Relaxed structures: Ge/Si0.59375Ge0.40625 on Si0.15625Ge0.84375(110)

Each layer is strained to the substrate's lattice, and an alloy is one quasirandom cell.

Bulk Ge, strained in its (110) plane (Ge), relaxed in r2SCAN+rVV10:
{"group": "Imma", "cell": {"a": 3.971, "b": 4.007, "c": 5.616}, "sites": [["Ge", "4e", 0, 0.25, 0.6244]]}

Bulk Si0.59375Ge0.40625, strained in its (110) plane (13 Ge and 19 Si atoms), relaxed in r2SCAN+rVV10:
32
Lattice="7.9422 0 0 0 11.232 0 0 0 7.7372" pbc="T T T"
Ge 0.027 0.018 0.983
Ge 3.945 0.023 0.979
Si 2.018 4.201 1
Si 5.923 4.18 0.977
Si 3.977 5.574 1.006
Ge 7.935 5.551 0.982
Si 1.991 9.832 0.998
Ge 5.952 9.826 1.001
Si 3.97 1.444 2.926
Si 0.003 1.47 2.898
Si 1.994 2.806 2.913
Si 5.95 2.784 2.881
Ge 0.001 7.049 2.928
Si 3.97 7.018 2.899
Si 2.018 8.414 2.882
Si 5.923 8.406 2.933
Si 4.001 0.03 4.823
Ge 7.91 0.025 4.82
Si 1.989 4.232 4.801
Ge 5.953 4.211 4.826
Si 0.026 5.579 4.821
Si 3.945 5.598 4.799
Ge 2.02 9.863 4.806
Si 5.922 9.852 4.801
Si 3.994 1.411 6.745
Ge 0.005 6.994 6.744
Ge 5.947 8.423 6.736
Si 7.921 1.437 6.774
Ge 1.998 2.81 6.757
Si 5.946 2.79 6.791
Ge 3.966 6.965 6.774
Ge 1.994 8.431 6.793

A superlattice of the two layers (90 Ge and 38 Si atoms), relaxed in r2SCAN:
128
Lattice="7.9422 0 0 0 11.232 0 0 0 31.5017" pbc="T T T"
Ge 3.976 0.034 0.969
Ge 7.938 0.038 0.975
Ge 1.986 4.192 0.994
Ge 5.956 4.168 0.979
Ge 3.978 5.601 0.999
Ge 7.935 5.604 1.002
Ge 1.985 9.848 0.999
Ge 5.957 9.835 0.992
Ge 0 1.398 3.007
Ge 3.972 1.399 3
Ge 1.985 2.811 3.009
Ge 5.958 2.81 3.01
Ge 3.974 7.016 2.995
Ge 7.941 7.013 3
Ge 1.985 8.434 2.998
Ge 5.958 8.434 2.997
Ge 0.001 0 5.009
Ge 3.971 0 5.004
Ge 1.986 4.212 5.01
Ge 5.957 4.213 5.009
Ge 0.001 5.625 5.01
Ge 3.971 5.626 5.008
Ge 1.986 9.818 5.013
Ge 5.957 9.821 5.009
Ge 0.001 1.401 7.012
Ge 3.971 1.4 7.009
Ge 1.987 2.814 7.015
Ge 5.957 2.814 7.014
Ge 0 7.016 7.016
Ge 3.972 7.015 7.019
Ge 1.986 8.427 7.02
Ge 5.957 8.427 7.016
Ge 0.001 0.005 9.019
Ge 3.972 0.006 9.017
Ge 1.986 4.206 9.025
Ge 5.957 4.206 9.025
Ge 0 5.618 9.019
Ge 3.972 5.62 9.027
Ge 1.986 9.825 9.025
Ge 5.957 9.826 9.019
Ge 0 1.397 11.028
Ge 3.972 1.397 11.025
Ge 1.986 2.809 11.031
Ge 5.957 2.81 11.032
Ge 0 7.018 11.019
Ge 3.972 7.02 11.033
Ge 1.985 8.431 11.032
Ge 5.958 8.433 11.026
Ge 0.001 0.009 13.04
Ge 3.97 0.005 13.033
Ge 1.986 4.209 13.033
Ge 5.957 4.207 13.038
Ge 0.002 5.623 13.02
Ge 3.97 5.622 13.038
Ge 1.986 9.82 13.044
Ge 5.956 9.82 13.039
Ge 0.006 1.411 15.046
Ge 3.965 1.403 15.036
Ge 0.005 7.004 15.031
Ge 5.952 8.411 15.039
Ge 1.992 2.841 15.061
Ge 5.95 2.83 15.063
Ge 3.966 6.984 15.071
Ge 1.99 8.434 15.064
Si 2.018 4.218 17.035
Si 5.923 4.218 17.026
Si 3.972 5.588 17.037
Ge 7.94 5.564 17.009
Si 1.991 9.812 17.028
Ge 5.951 9.817 17.037
Ge 0.031 11.218 17.037
Ge 3.94 11.227 17.037
Si 0.003 1.473 18.922
Si 1.993 2.807 18.936
Si 5.949 2.786 18.901
Si 3.968 7.017 18.935
Si 2.02 8.406 18.915
Si 3.969 1.447 18.956
Ge 0.002 7.051 18.96
Si 5.921 8.399 18.968
Ge 7.908 0.03 20.846
Si 1.989 4.228 20.826
Si 0.026 5.572 20.845
Si 3.945 5.59 20.825
Ge 2.02 9.87 20.827
Si 5.921 9.857 20.826
Si 4.002 0.036 20.854
Ge 5.953 4.206 20.852
Si 3.995 1.413 22.775
Si 7.92 1.437 22.8
Ge 1.997 2.808 22.781
Si 5.946 2.788 22.816
Ge 0.004 6.994 22.766
Ge 3.965 6.965 22.794
Ge 1.994 8.432 22.811
Ge 5.946 8.424 22.758
Ge 0.027 0.018 24.744
Ge 3.944 0.023 24.741
Si 5.922 4.181 24.733
Ge 7.934 5.551 24.743
Si 2.017 4.202 24.756
Si 3.976 5.572 24.759
Si 1.99 9.831 24.754
Ge 5.952 9.825 24.763
Si 5.949 2.785 26.633
Si 2.019 8.41 26.635
Si 3.969 1.448 26.685
Si 0.003 1.474 26.655
Si 1.993 2.809 26.666
Ge 0.001 7.046 26.692
Si 3.969 7.013 26.651
Si 5.921 8.4 26.692
Si 3.946 5.594 28.549
Ge 2.02 9.869 28.55
Si 5.922 9.857 28.549
Si 4.002 0.03 28.578
Ge 7.909 0.02 28.567
Si 1.989 4.231 28.556
Ge 5.953 4.212 28.576
Si 0.025 5.574 28.588
Si 4.001 1.411 30.498
Si 7.915 1.43 30.517
Ge 1.992 2.781 30.486
Si 5.952 2.772 30.518
Ge 3.97 6.997 30.495
Ge 7.941 7.005 30.505
Ge 1.99 8.425 30.521
Ge 5.95 8.438 30.487
